Relaxed structures from a DFT study of the bcc Mo(110) / Zr-terminated P6/mmm Zr4Al3(10-10) junction

They can include metastable forms and reference structures, such as a clean host or a free molecule. Learned potentials proposed many of the starting structures, and made any amorphous part.

One of the parted halves (Mo60), relaxed in r2SCAN with the first 24 atoms held:
60
Lattice="5.4196 0 0 0 15.8823 0 0 0 35" pbc="T T F"
Mo 0.903 1.324 6.5
Mo 3.613 1.324 6.5
Mo 0 3.971 6.5
Mo 2.71 3.971 6.5
Mo 1.807 6.618 6.5
Mo 4.516 6.618 6.5
Mo 0.903 9.265 6.5
Mo 3.613 9.265 6.5
Mo 0 11.912 6.5
Mo 2.71 11.912 6.5
Mo 1.807 14.559 6.5
Mo 4.516 14.559 6.5
Mo 0 0 8.708
Mo 2.71 0 8.708
Mo 1.807 2.647 8.708
Mo 4.516 2.647 8.708
Mo 0.903 5.294 8.708
Mo 3.613 5.294 8.708
Mo 0 7.941 8.708
Mo 2.71 7.941 8.708
Mo 1.807 10.588 8.708
Mo 4.516 10.588 8.708
Mo 0.903 13.235 8.708
Mo 3.613 13.235 8.708
Mo 0.903 1.324 10.92
Mo 3.613 1.323 10.92
Mo 0 3.97 10.92
Mo 2.71 3.971 10.92
Mo 1.806 6.617 10.92
Mo 4.516 6.618 10.92
Mo 0.903 9.265 10.92
Mo 3.613 9.264 10.919
Mo -0.001 11.911 10.92
Mo 2.71 11.912 10.92
Mo 1.806 14.558 10.92
Mo 4.516 14.559 10.92
Mo 0 0 13.146
Mo 2.71 0 13.146
Mo 1.806 2.647 13.146
Mo 4.516 2.647 13.146
Mo 0.903 5.294 13.145
Mo 3.613 5.294 13.145
Mo 0 7.941 13.145
Mo 2.71 7.941 13.145
Mo 1.806 10.588 13.145
Mo 4.516 10.588 13.145
Mo 0.903 13.235 13.145
Mo 3.613 13.235 13.145
Mo 0.903 1.324 15.237
Mo 3.613 1.323 15.237
Mo 0 3.97 15.237
Mo 2.71 3.971 15.237
Mo 1.806 6.617 15.236
Mo 4.517 6.618 15.237
Mo 0.904 9.265 15.237
Mo 3.612 9.264 15.236
Mo 2.71 11.912 15.237
Mo 5.419 11.911 15.237
Mo 1.806 14.558 15.237
Mo 4.517 14.559 15.237

One of the parted halves (Al24Zr30), relaxed in r2SCAN with the first 24 atoms held:
54
Lattice="5.4196 0 0 0 15.8823 0 0 0 35" pbc="T T F"
Zr 2.124 1.333 22.868
Zr 2.124 6.628 22.868
Zr 2.124 11.922 22.868
Al 4.834 1.333 24.441
Zr 0.828 3.981 24.441
Zr 3.42 3.981 24.441
Al 4.834 6.628 24.441
Zr 0.828 9.275 24.441
Zr 3.42 9.275 24.441
Al 4.834 11.922 24.441
Zr 0.828 14.569 24.441
Zr 3.42 14.569 24.441
Zr 2.124 1.333 26.015
Zr 2.124 6.628 26.015
Zr 2.124 11.922 26.015
Al 4.834 0.01 26.805
Al 4.834 2.657 26.805
Al 4.834 5.304 26.805
Al 4.834 7.951 26.805
Al 4.834 10.598 26.805
Al 4.834 13.245 26.805
Zr 2.124 3.981 27.596
Zr 2.124 9.275 27.596
Zr 2.124 14.569 27.596
Zr 2.123 1.333 16.758
Zr 2.123 6.627 16.758
Zr 2.124 11.921 16.757
Al 4.836 0.025 17.295
Al 4.831 2.641 17.295
Al 4.836 5.319 17.295
Al 4.831 7.935 17.294
Al 4.835 10.613 17.295
Al 4.831 13.229 17.295
Zr 2.123 3.98 18.154
Zr 2.124 9.273 18.154
Zr 2.124 14.569 18.154
Zr 0.835 1.334 19.695
Zr 3.412 1.333 19.696
Al 4.833 3.98 19.693
Zr 0.836 6.628 19.696
Zr 3.412 6.627 19.696
Al 4.834 9.274 19.693
Zr 0.835 11.922 19.695
Zr 3.412 11.921 19.696
Al 4.833 14.568 19.693
Zr 2.124 3.98 21.3
Zr 2.124 9.274 21.299
Zr 2.124 14.569 21.299
Al 4.834 0.008 22.07
Al 4.834 2.658 22.07
Al 4.834 5.302 22.07
Al 4.833 7.952 22.07
Al 4.834 10.596 22.07
Al 4.834 13.247 22.07

One of the parted halves (Al24Zr30, net moment 4.7 μB), relaxed in r2SCAN with the first 24 atoms held:
54
Lattice="5.4196 0 0 0 15.8823 0 0 0 35" pbc="T T F"
Zr 2.124 1.333 22.868
Zr 2.124 6.628 22.868
Zr 2.124 11.922 22.868
Al 4.834 1.333 24.441
Zr 0.828 3.981 24.441
Zr 3.42 3.981 24.441
Al 4.834 6.628 24.441
Zr 0.828 9.275 24.441
Zr 3.42 9.275 24.441
Al 4.834 11.922 24.441
Zr 0.828 14.569 24.441
Zr 3.42 14.569 24.441
Zr 2.124 1.333 26.015
Zr 2.124 6.628 26.015
Zr 2.124 11.922 26.015
Al 4.834 0.01 26.805
Al 4.834 2.657 26.805
Al 4.834 5.304 26.805
Al 4.834 7.951 26.805
Al 4.834 10.598 26.805
Al 4.834 13.245 26.805
Zr 2.124 3.981 27.596
Zr 2.124 9.275 27.596
Zr 2.124 14.569 27.596
Zr 2.123 1.334 16.748
Zr 2.125 6.628 16.746
Zr 2.125 11.921 16.744
Al 4.835 0.025 17.291
Al 4.832 2.642 17.292
Al 4.836 5.319 17.29
Al 4.833 7.935 17.289
Al 4.837 10.615 17.289
Al 4.832 13.231 17.29
Zr 2.125 9.275 18.144
Zr 2.124 3.979 18.156
Zr 2.124 14.57 18.156
Zr 0.836 1.333 19.685
Zr 3.413 1.334 19.684
Al 4.835 3.98 19.692
Zr 0.835 6.628 19.683
Zr 3.413 6.628 19.683
Al 4.834 9.275 19.69
Zr 0.836 11.922 19.683
Zr 3.413 11.922 19.683
Al 4.834 14.569 19.692
Zr 2.125 3.982 21.286
Zr 2.124 9.275 21.29
Zr 2.124 14.568 21.286
Al 4.835 0.009 22.068
Al 4.834 2.658 22.068
Al 4.834 5.303 22.067
Al 4.834 7.952 22.067
Al 4.834 10.597 22.067
Al 4.834 13.246 22.067
